Relaxed structures: Cu3Al on amorphous Al2O3

The learned potential PET-MAD made the oxide and the electrode by melting and quenching. DFT then relaxed the atoms toward forces of 0.1 eV/Å.

A periodic stack of oxide and electrode (Al81Cu70O87), relaxed in r2SCAN:
238
Lattice="10.5 0 0 0 10.5 0 0 0 26.8385" pbc="T T T"
O 7.641 8.554 0.113
Al 10.015 3.447 0.427
O 2.002 6.015 0.504
O 7.058 5.803 0.663
Al 0.357 6.471 0.676
O 1.3 3.307 1.095
O 4.407 1.876 1.248
O 4.255 4.766 1.189
O 9.202 2.036 1.258
O 6.653 3.345 1.393
O 9.967 5.04 1.367
O 2.544 9.699 1.39
Al 5.02 0.084 1.526
O 6.808 0.364 1.5
Al 10.071 0.478 1.567
Al 7.534 1.9 1.824
Al 7.383 9.144 1.785
Al 2.906 5.638 1.929
O 0.397 7.774 1.936
Al 4.985 3.35 2.014
O 5.6 8.798 1.979
O 0.96 1.15 2.344
Al 7.159 6.012 2.407
O 9.09 9.721 2.369
Al 1.924 8.452 2.461
O 7.922 7.581 2.64
O 3.198 7.264 2.678
Al 1.45 2.946 2.843
Al 2.498 0.454 2.942
Al 9.697 4.795 3.114
O 4.263 0.142 3.198
Al 4.826 7.808 3.191
Al 9.55 8.002 3.17
O 2.275 4.689 3.317
O 7.968 4.688 3.295
O 5.683 6.263 3.349
O 7.557 1.979 3.557
O 5.382 3.631 3.731
O 2.642 2.056 3.798
O 10.461 3.359 3.812
O 10.001 6.3 3.82
O 1.653 9.581 3.835
Al 7.218 3.514 4.443
Al 5.227 5.117 4.698
O 4.772 8.598 4.771
O 9.685 0.615 4.941
O 9.91 8.419 4.89
Al 4.877 10.377 4.86
Al 7.942 0.987 4.984
Al 2.482 5.144 5.105
Al 0.413 9.817 5.176
O 6.491 0.209 5.313
Al 10.145 2.337 5.307
O 3.938 6.158 5.281
Al 10.15 6.733 5.534
Al 2.736 2.147 5.574
O 8.407 2.683 5.71
O 6.595 4.651 5.685
O 1.234 6.066 5.836
O 3.594 0.595 5.926
O 3.253 3.774 5.913
O 1.101 2.091 6.13
Al 4.623 7.558 6.2
O 8.92 6.11 6.541
O 1.198 9.633 6.691
O 6.067 6.959 6.872
Al 7.288 5.712 7.012
O 3.739 8.577 7.316
Al 2.777 10.119 7.277
Cu 8.169 2.94 7.815
Cu 1.609 6.086 7.779
Cu 3.046 3.962 7.986
Cu 0.55 8.456 8.219
Cu 9.703 6.235 8.617
Cu 1.004 2.094 8.931
Cu 9.099 0.965 9.001
Cu 5.642 6.368 8.999
Al 3.784 8.145 9.095
Cu 7.607 4.89 9.43
Al 5.288 3.901 9.476
Cu 0.816 4.529 9.479
Al 3.069 0.685 9.644
Al 7.822 7.375 9.613
Cu 5.543 0.038 9.686
Cu 6.941 1.999 9.706
Cu 3.445 5.613 9.733
Al 9.312 3.139 9.973
Cu 1.342 6.863 9.954
Cu 1.862 9.141 10.214
Cu 7.962 9.727 10.219
Al 2.722 3.289 10.271
Cu 9.95 8.35 10.405
Cu 5.788 8.331 10.525
Al 0.254 0.51 10.724
Al 9.754 5.751 11.118
Al 5.011 1.72 11.397
Al 5.982 6.022 11.531
Al 3.293 7.353 11.527
Cu 8.477 1.211 11.571
Cu 0.619 3.182 11.581
Al 7.029 3.56 11.594
Cu 3.992 9.781 11.554
Cu 1.936 5.306 11.812
Cu 2.642 1.538 12.008
Cu 4.255 4.133 11.956
Cu 7.844 7.774 11.989
Cu 6.52 10.27 12.018
Cu 0.805 7.49 12.352
Cu 1.657 9.823 12.449
Cu 9.611 9.577 12.543
Cu 9.082 3.134 12.882
Cu 8.065 5.343 12.988
Cu 5.486 8.217 12.966
Cu 0.441 1.373 13.188
Cu 6.617 1.855 13.33
Cu 4.239 6.111 13.409
Cu 0.029 5.104 13.453
Al 2.032 3.59 13.59
Cu 5.914 4.318 13.809
Cu 4.929 0.013 13.906
Cu 4.231 2.469 13.926
Al 9.347 7.336 13.916
Al 3.259 8.511 13.914
Cu 7.615 9.21 13.994
Cu 8.803 0.916 14.142
Al 2.553 0.6 14.414
Cu 1.952 6.453 14.372
Cu 6.615 6.656 14.407
Cu 0.827 8.884 14.477
Cu 7.715 3.158 15.018
Al 10.187 2.944 15.11
Cu 6.797 0.563 15.446
Al 3.829 4.646 15.355
Cu 8.909 5.299 15.384
Cu 5.845 8.806 15.508
Cu 0.506 0.737 15.64
Cu 4.153 7.058 15.703
Cu 1.088 4.709 15.798
Al 9.343 9.52 15.788
Cu 2.412 2.587 15.913
Cu 0.026 7.072 16.094
Cu 8.057 7.546 16.101
Cu 3.686 9.492 16.102
Al 4.613 1.193 16.178
Cu 6.349 4.958 16.217
Cu 8.775 1.369 16.581
Al 1.49 8.84 16.861
Cu 6.613 2.373 17.089
Cu 2.122 6.394 17.197
Cu 2.324 0.62 17.254
Cu 4.47 3.303 17.284
Al 8.629 3.732 17.293
Cu 7.45 9.622 17.304
Cu 6.074 7.262 17.371
Cu 4.335 5.63 17.712
Cu 10.424 5.309 17.832
Al 2.183 3.984 17.892
Cu 8.165 6.007 17.896
Cu 10.368 10.494 17.863
Cu 3.717 8.014 18.02
Cu 9.445 8.191 18.131
Cu 6.349 4.405 18.542
O 2.416 4.053 19.707
Al 2.811 5.874 19.758
O 3.873 8.727 19.831
Al 8.784 4.541 20.163
O 6.883 10.243 20.247
O 7.029 5.015 20.326
O 9.511 8.436 20.294
O 8.234 2.695 20.523
Al 5.364 9.303 20.482
O 1.729 7.092 20.626
O 6.379 7.791 20.562
O 10.429 3.799 20.759
Al 7.887 8.782 20.761
O 0.702 1.511 21.019
Al 5.886 6.128 20.972
Al 7.207 1.347 21.053
Al 1.659 3.193 21.063
O 4.083 5.978 21.114
Al 0.043 7.36 21.231
Al 3.035 8.277 21.328
O 9.532 5.906 21.411
Al 9.654 2.205 21.497
O 5.769 1.754 21.877
O 1.942 9.518 21.928
O 8.662 0.739 22.034
O 4.654 9.645 22.031
O 2.789 2.06 22.07
Al 1.635 0.696 22.229
O 1.81 4.65 22.323
Al 0.01 4.766 22.432
O 7.785 8.711 22.55
Al 4.387 2.297 22.734
Al 3.307 5.489 22.843
O 6.238 6.091 22.772
O 10.054 3.086 23.027
O 4.586 4.032 23.03
O 3.04 7.501 23.003
O 0.255 7.67 23.076
Al 6.747 7.63 23.483
Al 8.49 10.195 23.485
Al 1.577 8.811 23.564
Al 5.243 10.2 23.575
Al 6.149 4.551 23.704
O 0.92 0.152 23.815
O 7.518 3.404 23.831
O 6.857 0.224 24.016
O 9.871 5.34 24.074
O 4.416 1.198 24.208
O 5.365 8.487 24.215
Al 9.556 7.088 24.399
Al 9.309 3.669 24.51
Al 7.332 1.793 24.642
O 3.417 5.788 24.64
O 9.254 9.023 24.578
O 9.009 1.222 24.729
O 7.674 6.949 24.824
Al 3.88 7.548 24.765
O 2.555 8.79 25.176
Al 0.207 0.929 25.289
O 5.846 4.774 25.448
O 0.331 2.851 25.669
O 3.559 3.285 25.927
Al 4.638 1.748 26.044
O 6.341 2.27 25.981
O 1.939 0.994 26.123
Al 4.184 5.134 26.123
O 8.643 3.872 26.177
O 10.094 7.295 26.172
O 4.851 6.998 26.262
Al 6.657 7.108 26.345
Al 9.249 8.889 26.294
Al 1.99 2.731 26.421
Al 2.802 9.997 26.484
Al 6.959 4.086 26.646
O 4.498 10.472 26.587
O 10.2 10.315 26.752

A periodic stack of oxide and electrode (Al81Cu70O87), relaxed in r2SCAN:
238
Lattice="10.5 0 0 0 10.5 0 0 0 27.3504" pbc="T T T"
O 2.863 4.162 0.178
Al 3.046 5.998 0.18
O 6.37 3.681 0.3
Al 0.54 0.578 0.425
O 9.239 4.717 0.399
O 6.712 6.141 0.486
Al 5.99 1.96 0.592
O 4.217 1.562 0.74
O 1.956 9.957 0.889
Al 3.776 10.296 0.908
Al 2.871 2.679 1.044
O 1.315 6.209 1.061
Al 1.363 8.062 1.109
Al 7.604 4.765 1.2
Al 5.912 7.687 1.209
O 10.019 8.404 1.286
O 4.269 6.712 1.521
Al 10.38 5.415 1.581
O 5.156 9.529 1.733
O 10.384 1.237 1.939
O 6.463 1.534 2.234
O 9.15 6.32 2.499
O 8.279 9.863 2.581
O 0.445 4.212 2.723
O 6.87 7.716 2.675
O 2.494 2.451 2.75
O 2.17 7.982 2.764
Al 8.723 8.109 2.84
Al 6.522 10.272 2.769
Al 0.707 2.488 2.911
O 7.637 4.217 2.853
Al 3.501 6.705 3.174
Al 9.443 0.523 3.4
Al 6.868 2.776 3.634
O 2.911 5.095 3.691
Al 8.338 5.639 3.989
O 8.088 1.503 4.142
O 5.092 3.054 4.15
Al 3.271 3.261 4.247
Al 1.294 8.467 4.204
O 10.386 9.56 4.215
O 0.084 1.687 4.304
Al 1.074 5.052 4.316
O 6.173 9.639 4.367
O 4.44 7.484 4.53
Al 6.381 7.727 4.482
O 8.46 7.546 4.602
O 6.625 5.897 4.691
O 9.774 5.009 4.873
O 1.216 6.803 4.907
O 1.657 3.56 5.171
O 2.281 9.264 5.411
O 7.227 3.381 5.47
O 3.589 1.841 5.696
Al 0.601 2.295 5.865
Al 5.247 2.535 5.929
Al 3.641 8.242 5.949
Al 8.135 1.812 5.956
Al 6.659 4.926 6.15
Al 10.376 9.932 6.099
Al 6.11 9.97 6.122
O 6.376 1.208 6.311
O 6.742 8.263 6.349
O 8.84 0.196 6.412
Al 2.924 0.355 6.513
O 1.099 0.717 6.487
Al 8.441 7.578 6.533
O 9.593 2.887 6.591
Al 9.589 4.675 6.632
O 4.406 9.717 6.562
Al 1.044 6.948 6.726
O 10.226 8.212 6.66
O 5.204 4.142 6.823
O 8.145 5.738 6.819
O 2.784 7.223 7.155
O 0.471 5.448 7.346
Cu 8.355 10.412 8.441
Al 4.884 4.367 8.623
Cu 6.877 8.328 8.589
Cu 1.965 0.903 8.849
Al 3.359 6.844 8.888
Cu 2.941 3.014 9.19
Al 7.598 1.981 9.432
Cu 1.305 4.932 9.445
Cu 8.231 6.38 9.486
Cu 9.273 8.521 9.617
Cu 2.143 9.196 9.656
Cu 7.091 4.266 9.808
Cu 5.654 6.35 9.814
Cu 6.089 10.472 9.779
Cu 5.233 2.345 9.885
Cu 10.455 0.348 10.009
Cu 4.452 8.542 10.212
Al 3.726 0.514 10.471
Cu 0.895 2.598 10.498
Al 9.493 4.2 10.512
Cu 3.517 5.081 10.594
Al 10.435 6.662 10.721
Al 6.846 8.28 10.924
Cu 8.249 10.257 10.93
Cu 2.28 7.154 11.065
Cu 9.088 1.917 11.287
Cu 0.489 8.968 11.351
Cu 3.209 2.813 11.522
Cu 5.52 4.091 11.631
Al 7.438 5.907 11.755
Al 6.478 1.5 11.875
Cu 1.44 4.665 11.932
Cu 1.625 0.834 12.107
Cu 4.607 6.82 12.175
Cu 2.939 9.235 12.158
Cu 5.378 9.739 12.174
Cu 8.937 7.978 12.321
Cu 7.823 3.65 12.465
Cu 9.871 0.167 12.785
Cu 9.741 5.437 12.848
Cu 10.457 2.836 12.93
Cu 4.16 1.18 12.983
Cu 3.808 4.555 13.203
Cu 7.559 9.975 13.252
Cu 6.522 7.758 13.397
Al 2.282 6.46 13.513
Cu 6.164 5.355 13.747
Al 1.023 8.992 13.703
Al 2.281 2.658 13.787
Cu 5.821 2.876 13.876
Al 8.304 1.893 14.059
Al 4.36 8.653 14.122
Cu 2.665 0.12 14.549
Al 8.344 6.631 14.513
Cu 9.252 9.001 14.629
Al 5.9 0.463 14.663
Al 0.251 4.362 14.803
Cu 4.351 6.376 14.932
Cu 0.231 6.936 14.916
Al 0.214 0.97 14.973
Cu 7.839 4.183 15.005
Cu 2.725 4.556 15.388
Cu 2.442 8.017 15.549
Cu 4.052 2.006 15.568
Cu 6.735 8.812 15.697
Cu 8.33 0.327 15.906
Al 5.233 4.252 15.873
Cu 6.678 2.208 16.188
Cu 1.605 2.552 16.218
Cu 6.74 6.3 16.27
Cu 9.429 2.887 16.355
Al 4.194 9.977 16.435
Cu 9.342 5.411 16.56
Al 0.28 9.197 16.625
Cu 8.79 7.777 16.754
Cu 4.789 7.682 16.909
Cu 2.047 0.364 16.976
Cu 3.002 6.11 17.218
Al 1.01 4.54 17.426
Cu 0.66 6.921 17.371
Cu 6.309 0.105 17.511
Cu 7.433 4.139 17.474
Cu 10.292 0.975 17.555
Cu 3.465 3.673 17.674
Cu 2.488 8.538 17.839
Cu 4.097 1.401 18.027
Cu 5.284 5.404 18.022
Cu 8.639 9.816 18.125
Cu 8.048 1.754 18.152
Cu 6.792 8.08 18.246
Cu 1.598 2.381 18.672
Cu 4.523 9.564 18.767
Al 5.771 2.97 18.887
Al 10.315 0.691 19.996
O 6.681 7.369 20.297
O 3.619 8.633 20.266
O 0.616 2.234 20.438
O 0.671 9.615 20.549
O 1.907 5.246 20.621
O 6.053 3.172 20.725
Al 5.047 7.752 20.884
O 4.62 5.944 21.163
O 9.718 7.206 21.177
Al 2.211 9.13 21.198
Al 0.693 6.227 21.317
O 9.225 0.324 21.361
Al 5.932 4.796 21.452
Al 7.943 7.092 21.473
Al 3.188 4.93 21.745
Al 9.758 9.136 21.721
Al 0.804 3.048 21.969
O 1.806 7.544 21.978
O 6.959 0.73 22.202
O 5.342 8.9 22.242
Al 6.054 2.216 22.348
O 2.554 3.284 22.312
O 7.353 5.564 22.283
O 0.248 4.802 22.519
O 8.117 8.551 22.464
O 2.573 10.232 22.602
Al 8.665 1.312 22.806
O 5.096 3.961 22.87
O 4.64 1.277 23.127
O 0.011 1.806 23.073
O 7.667 2.914 23.105
Al 6.912 9.702 23.062
O 0.073 9.416 23.285
Al 4.292 9.896 23.308
O 3.265 5.712 23.449
Al 3.393 2.392 23.584
Al 2.451 7.239 23.571
Al 1.148 0.366 23.713
Al 7.613 4.541 23.783
Al 0.208 5.299 24.2
O 8.334 0.305 24.296
O 3.418 8.489 24.313
O 0.891 6.925 24.401
Al 4.503 4.875 24.463
O 5.813 9.724 24.493
O 2.112 1.635 24.585
O 9.034 5.034 24.732
Al 0.048 8.514 24.797
O 3.647 3.435 25.019
O 6.298 4.884 24.96
O 1.273 9.729 25.395
O 0.774 4.191 25.509
Al 8.37 0.978 25.902
Al 2.103 3.022 25.863
O 9.329 8.019 25.855
Al 2.802 8.98 25.89
O 8.878 2.557 26.099
Al 9.579 4.049 26.144
O 4.315 5.794 26.169
Al 5.956 9.813 26.213
O 4.209 9.776 26.618
O 6.687 0.887 26.688
Al 5.869 5.14 26.657
O 9.481 0.035 26.992
O 2.441 7.687 26.994
O 1.571 1.994 27.298
O 6.969 8.735 27.281
Al 8.869 8.845 27.269

A periodic stack of oxide and electrode (Al81Cu70O87), relaxed in r2SCAN:
238
Lattice="10.5 0 0 0 10.5 0 0 0 27.5515" pbc="T T T"
O 4.79 2.48 0.005
O 10.437 7.489 0.041
O 6.188 0.041 0.137
O 4.172 5.436 0.066
O 6.983 4.108 0.222
Al 6.049 8.846 0.336
Al 5.298 4.122 0.48
O 0.659 1.758 0.563
O 7.779 8.334 0.675
Al 0.785 3.526 0.804
Al 2.627 5.372 0.972
Al 5.932 1.435 1.055
O 0.758 9.643 1.113
O 4.603 8.595 1.265
Al 8.108 3.669 1.462
O 7.606 1.914 1.739
O 2.373 3.75 1.675
O 9.864 4.032 1.734
Al 0.546 7.941 1.826
O 1.871 6.663 1.86
Al 1.019 0.655 1.973
O 4.972 4.168 2.245
Al 7.918 7.885 2.442
O 4.931 1.549 2.529
O 9.491 7.075 2.517
O 6.334 7.066 2.561
Al 3.558 2.903 2.75
O 7.775 4.837 2.736
O 2.519 1.122 2.764
Al 4.785 7.936 2.835
Al 8.329 0.775 2.917
O 10.118 0.77 3.03
Al 6.097 5.338 3.019
O 7.779 9.565 3.139
Al 9.526 5.34 3.27
Al 4.002 0.393 3.492
O 3.924 6.565 3.504
Al 2.115 6.652 3.692
O 1.211 8.271 3.654
O 0.657 5.568 4.049
O 4.593 9.289 4.003
O 3.109 3.444 4.426
O 8.221 1.372 4.564
O 5.949 5.368 4.723
O 7.821 7.483 4.844
Al 10.152 0.876 4.852
O 8.885 4.868 5.025
Al 7.893 9.197 4.966
O 4.079 1.095 5.083
O 0.183 2.52 5.113
Al 0.579 8.879 5.223
O 9.523 9.739 5.271
Al 4.341 6.006 5.437
O 1.315 0.011 5.478
Al 7.463 5.897 5.511
O 2.55 6.277 5.465
Al 1.688 3.294 5.615
Al 4.234 2.83 5.833
Al 0.869 5.993 5.861
Al 5.025 9.241 5.87
O 6.655 10.13 5.879
Al 7.258 1.459 6.076
Al 9.541 3.572 6.09
O 5.051 7.5 6.125
Al 2.795 0.577 6.281
O 0.306 7.557 6.321
O 5.933 2.588 6.354
O 0.623 4.416 6.573
O 4.396 4.533 6.558
O 2.661 2.298 6.705
O 8.587 2.336 6.921
O 3.798 9.85 6.977
O 7.205 5.295 7.12
Al 5.906 4.128 7.547
Cu 5.068 7.095 8.062
Cu 10.335 7.972 8.223
Cu 7.614 6.524 8.648
Cu 9.896 10.439 8.839
Cu 4.348 9.547 8.91
Cu 8.251 1.88 9.011
Cu 5.939 2.857 9.634
Cu 3.759 3.863 9.675
Al 6.176 8.213 9.819
Cu 8.488 8.668 9.752
Cu 8.064 4.261 9.879
Cu 5.694 5.398 9.93
Cu 9.765 6.363 9.908
Cu 1.731 6.825 9.995
Cu 6.437 0.244 10.07
Cu 4.08 1.257 10.097
Al 0.849 4.571 10.236
Cu 4.035 7.151 10.228
Cu 1.157 0.638 10.348
Al 0.281 8.74 10.507
Cu 2.584 9.209 10.51
Cu 9.967 2.636 10.758
Cu 8.99 0.258 11.047
Cu 7.708 6.748 11.114
Cu 2.188 2.728 11.175
Al 7.468 2.185 11.353
Cu 4.708 9.222 11.48
Al 3.163 5.202 11.677
Cu 4.651 2.934 11.907
Al 9.142 4.959 11.915
Cu 7.158 9.123 11.919
Cu 6.696 4.581 12.077
Cu 0.49 6.604 12.148
Cu 3.109 0.662 12.171
Al 5.552 6.852 12.273
Cu 2.932 7.579 12.405
Cu 5.716 0.582 12.532
Al 0.342 1.259 12.545
Cu 9.429 8.736 12.529
Cu 0.692 3.904 12.726
Cu 1.354 9.361 12.737
Cu 8.975 2.889 13.234
Al 8.212 0.459 13.488
Cu 8.062 6.87 13.54
Cu 6.478 2.604 13.574
Al 2.794 3.299 13.674
Cu 4.856 4.756 13.691
Cu 4.031 9.593 13.868
Cu 1.979 5.804 13.954
Cu 6.128 8.482 14.034
Cu 9.904 5.259 14.232
Cu 4.403 1.664 14.34
Al 2.136 0.577 14.357
Al 0.088 7.518 14.374
Cu 7.645 4.574 14.485
Al 4.005 6.966 14.537
Cu 10.253 9.977 14.571
Cu 10.453 1.959 14.942
Cu 6.325 0.201 15.081
Cu 6.24 6.324 15.245
Cu 2.19 8.622 15.155
Cu 7.943 2.23 15.431
Cu 1.076 4.106 15.431
Al 8.157 8.747 15.354
Al 5.735 3.596 15.769
Cu 3.409 4.723 15.825
Cu 2.542 2.327 15.985
Cu 8.752 6.497 16.048
Cu 4.771 8.519 16.207
Cu 9.327 3.946 16.302
Cu 1.093 0.262 16.427
Al 4.122 0.388 16.41
Cu 0.196 8.38 16.619
Al 9.02 0.594 16.865
Al 2.515 6.825 16.969
Cu 6.38 1.686 17.14
Cu 0.346 5.823 17.136
Cu 7.327 4.873 17.287
Cu 0.282 2.325 17.424
Al 4.978 5.675 17.375
Cu 6.8 7.378 17.411
Al 6.523 9.793 17.481
Cu 4.255 2.972 17.607
Cu 2.582 9.28 17.666
Cu 1.958 4.093 17.777
Cu 8.726 8.797 17.945
Al 2.354 1.352 18.292
Cu 4.492 7.849 18.43
Cu 8.909 6.421 18.573
Cu 0.306 10.129 18.559
Cu 4.728 0.732 18.697
Al 9.76 4.122 18.724
Al 0.452 7.636 18.947
O 5.501 0.087 20.446
O 9.199 3.427 20.434
O 4.133 7.827 20.376
O 2.409 5.183 20.579
O 1.319 7.707 20.601
Al 2.853 6.784 20.922
Al 1.187 9.444 21.043
O 1.157 2.495 21.132
O 6.29 2.973 21.054
Al 7.735 4.063 21.135
Al 8.9 7.043 21.069
Al 4.408 9.39 21.087
O 2.802 10.233 21.203
O 10.484 0.262 21.297
Al 6.493 1.191 21.33
O 7.552 5.85 21.251
Al 9.935 2.054 21.428
O 8.224 1.137 21.569
O 3.545 2.707 21.642
Al 2.123 3.882 21.584
O 8.373 8.591 21.621
Al 2.408 1.348 21.735
Al 4.956 3.601 22.045
O 4.946 5.327 22.127
Al 8.986 10.095 22.058
Al 6.533 5.731 22.692
O 9.894 6.585 22.739
O 2.726 7.002 22.741
O 4.812 8.926 22.747
O 0.939 9.032 22.872
O 5.846 0.927 22.98
O 7.498 4.152 23.004
O 10.028 2.693 23.191
Al 1.018 7.313 23.166
O 1.852 1.094 23.402
O 2.015 4.025 23.403
Al 4.234 7.393 23.637
O 9.344 10.338 23.794
O 4.962 3.435 23.906
O 6.151 6.952 23.872
Al 8.665 3.342 24.12
Al 5.191 10.038 24.108
Al 0.643 10.376 24.078
Al 5.926 2.035 24.345
Al 1.179 2.553 24.25
Al 3.441 4.242 24.49
Al 9.532 6.236 24.499
O 7.652 1.967 24.867
O 3.915 5.934 24.904
O 0.716 6.708 24.878
O 6.848 9.622 24.858
O 4.012 8.762 24.998
Al 8.292 0.246 25.144
O 9.22 4.661 25.07
Al 6.888 7.872 25.146
O 4.812 0.965 25.208
O 0.355 1.433 25.381
O 8.568 7.481 25.488
O 2.75 2.968 25.553
O 1.084 9.484 25.576
Al 2.714 9.202 26.151
Al 3.676 1.669 26.367
Al 4.237 6.779 26.439
Al 1.083 6.633 26.59
O 5.813 7.607 26.55
O 9.229 10.157 26.576
Al 0.591 0.367 26.813
O 2.644 7.511 26.812
O 2.698 0.315 26.901
Al 9.079 8.423 27.009
O 1.31 5.004 27.327

A periodic stack of oxide and electrode (Al81Cu70O87), relaxed in r2SCAN:
238
Lattice="10.5 0 0 0 10.5 0 0 0 27.8786" pbc="T T T"
Al 3.857 1.163 0.182
O 4.811 2.65 0.35
Al 9.376 5.282 0.373
O 5.772 7.48 0.39
O 7.474 1.546 0.505
Al 2.167 5.425 0.467
O 5.177 10.365 0.477
O 8.923 3.567 0.613
Al 4.505 8.734 0.602
Al 9.849 9.536 0.676
Al 6.921 10.424 0.736
Al 6.484 3.045 0.985
O 0.484 5.141 1.029
O 8.228 6.348 0.959
O 10.015 0.74 1.083
O 2.467 7.031 1.207
O 1.214 9.295 1.267
Al 1.374 0.615 1.537
Al 8.989 2.112 1.617
Al 6.657 6.359 1.561
O 5.809 4.769 1.698
O 3.04 1.283 2.063
O 2.598 4.48 2.099
O 9.46 8.622 2.097
O 4.055 8.914 2.315
O 6.874 9.734 2.445
O 0.111 2.624 2.615
Al 0.833 4.284 2.59
Al 4.269 4.759 2.647
O 7.464 2.508 2.686
Al 2.988 7.572 2.796
O 6.944 7.131 3.171
Al 8.061 8.551 3.155
O 0.892 0.154 3.332
O 4.256 6.411 3.294
Al 0.309 8.972 3.254
Al 5.276 9.735 3.386
Al 3.682 2.028 3.534
O 5.129 0.972 3.776
O 4.548 3.58 3.92
O 1.634 7.909 3.897
O 0.134 4.88 4.023
Al 0.714 1.726 4.051
Al 6.791 1.692 4.117
Al 5.597 7.015 4.371
O 9.341 8.664 4.427
O 2.231 2.552 4.503
O 5.269 8.653 4.71
O 7.748 0.447 4.848
O 10.32 1.488 5.482
O 6.59 2.807 5.471
O 2.412 5.694 5.532
O 5.86 5.67 5.463
Al 1.61 7.216 5.626
Al 5.236 3.972 5.693
Al 10.194 5.041 5.674
Al 2.353 3.978 5.808
Al 8.938 0.541 6.057
O 10.411 6.763 6.056
Al 9.238 8.086 6.091
O 8.548 4.715 6.272
O 7.648 7.496 6.427
O 3.822 3.529 6.627
O 0.712 3.794 6.56
Al 7.684 3.232 6.797
Al 7.164 5.849 6.755
O 1.793 8.55 6.753
O 9.67 9.625 6.89
Al 0.134 2.219 7.138
O 8.789 1.963 7.275
O 6.357 4.273 7.433
O 1.134 0.939 7.757
Al 0.828 9.688 7.756
Cu 6.666 8.066 8.174
Cu 2.324 7.717 8.582
Cu 3.779 3.183 8.719
Al 5.809 4.836 9.093
Cu 2.505 1.087 9.29
Cu 7.622 6.37 9.476
Cu 4.942 0.98 9.619
Cu 9.925 5.095 9.561
Al 3.932 9.311 9.589
Al 0.167 7.615 9.843
Cu 1.659 5.689 9.882
Cu 5.135 7.081 9.902
Cu 8.437 8.567 10.026
Cu 6.248 9.333 10.155
Cu 1.256 3.409 10.266
Cu 1.564 9.479 10.324
Cu 9.757 10.491 10.348
Cu 7.537 1.014 10.366
Cu 5.819 2.932 10.531
Cu 3.837 4.998 10.459
Al 7.956 4.256 10.562
Cu 9.587 2.462 10.751
Cu 2.917 7.426 10.871
Cu 3.399 2.651 11.095
Al 1.132 1.157 11.348
Cu 9.075 6.629 11.354
Cu 3.313 0.243 11.661
Al 5.791 0.437 11.895
Cu 6.673 7.25 11.924
Cu 10.149 4.52 11.951
Al 5.7 4.867 12.053
Cu 4.725 8.712 12.109
Cu 10.315 9.039 12.18
Cu 7.82 9.579 12.151
Cu 7.5 2.674 12.28
Cu 0.916 6.78 12.258
Al 2.169 4.641 12.355
Al 9.295 0.981 12.713
Cu 4.03 6.484 12.765
Cu 5.044 2.346 12.953
Cu 7.962 5.222 13.023
Al 2.364 8.71 12.952
Cu 0.586 2.671 13.132
Al 8.58 7.558 13.505
Al 2.818 2.028 13.629
Cu 1 0.131 13.934
Cu 7.111 0.953 13.993
Cu 4.041 4.372 13.99
Cu 4.163 10.468 13.956
Cu 9.052 3.361 14.139
Al 6.253 8.995 14.097
Al 10.424 5.535 14.245
Cu 6.109 6.365 14.31
Al 6.465 3.595 14.37
Cu 0.324 8.097 14.368
Cu 2.31 6.316 14.547
Cu 8.987 9.798 14.494
Cu 4.082 8.008 14.77
Cu 1.664 3.853 14.969
Al 10.472 1.774 15.498
Cu 5.401 1.65 15.593
Al 8.066 5.172 15.678
Cu 7.736 7.737 15.774
Cu 2.621 1.004 15.876
Al 1.898 9.129 15.877
Cu 7.943 2.345 16.007
Cu 4.364 5.776 15.95
Al 3.677 3.321 16.235
Cu 4.541 9.958 16.27
Al 7.285 10.322 16.268
Cu 0.743 6.816 16.381
Cu 10.255 4.273 16.477
Cu 5.982 3.892 16.709
Cu 9.766 8.857 16.654
Al 5.445 7.921 16.976
Cu 2.199 5.085 17.149
Cu 3.05 7.503 17.201
Cu 0.642 0.3 17.403
Cu 1.549 2.671 17.362
Cu 6.696 6.051 17.521
Cu 9.129 6.466 17.516
Cu 9.627 2.236 17.841
Cu 4.329 1.647 17.891
Cu 2.931 10.023 17.998
Cu 8.068 4.09 18.071
Cu 7.632 8.422 18.051
Cu 8.709 0.064 18.198
Al 6.902 1.893 18.203
Cu 4.385 5.754 18.348
Cu 0.964 8.438 18.341
Cu 5.87 10.185 18.28
Al 3.204 3.69 19.029
Cu 5.593 3.816 19.05
O 9.098 5.447 19.375
Al 9.726 4.025 20.29
O 0.653 7.851 20.3
Al 9.854 6.663 20.423
O 2.458 3.696 20.637
O 0.035 2.444 20.7
O 0.26 5.242 21.145
Al 5.025 4.798 21.245
O 8.571 0.255 21.413
O 6.565 5.709 21.41
O 8.6 7.562 21.355
Al 1.64 2.352 21.457
O 8.453 3.458 21.527
O 2.053 0.726 21.719
Al 9.201 1.805 21.694
Al 1.312 8.275 21.85
Al 1.895 5.044 21.877
O 3.644 5.67 21.992
Al 8.828 9.202 22.064
O 2.94 8.8 22.236
Al 7.343 4.466 22.419
Al 7.125 7.07 22.438
O 5.798 3.639 22.66
O 0.02 9.136 22.739
Al 3.259 0.121 22.778
O 1.607 6.703 22.85
O 1.58 3.483 22.936
Al 3.621 7.249 23.004
O 5.422 7.501 23.023
O 7.502 8.786 23.21
O 3.789 1.857 23.338
O 9.75 1.856 23.387
O 7.903 5.75 23.569
Al 5.429 2.364 23.906
O 4.474 9.948 23.886
Al 5.904 8.943 23.952
O 6.904 1.473 24.262
Al 2.93 3.261 24.31
Al 0.135 3.126 24.374
O 10.392 4.902 24.424
Al 0.226 9.189 24.49
Al 8.579 1.204 24.62
Al 1.177 6.166 24.599
O 2.623 5.038 24.702
O 10.322 7.431 24.821
O 3.301 7.557 24.798
Al 9.01 6.06 24.982
O 1.716 9.979 25.039
O 9.23 10.042 25.106
O 1.584 2.419 25.223
O 4.559 3.256 25.22
Al 3.79 9.322 25.547
O 9.229 2.501 25.657
O 5.608 8.71 25.71
Al 3.422 6.073 25.933
O 7.883 7.328 25.869
Al 2.068 0.938 26.04
O 5.219 5.853 26.075
O 3.784 0.578 26.239
Al 8.839 8.729 26.314
O 9.057 5.112 26.519
Al 6.207 7.225 26.478
O 1.725 6.519 26.713
Al 8.37 3.487 26.785
Al 4.962 4.007 26.791
O 6.7 3.785 27.147
O 10.448 8.615 27.141
O 3.266 8.692 27.228
O 3.436 4.798 27.332
O 8.145 9.499 27.743
O 1.968 1.124 27.785
Al 1.643 8.085 27.76
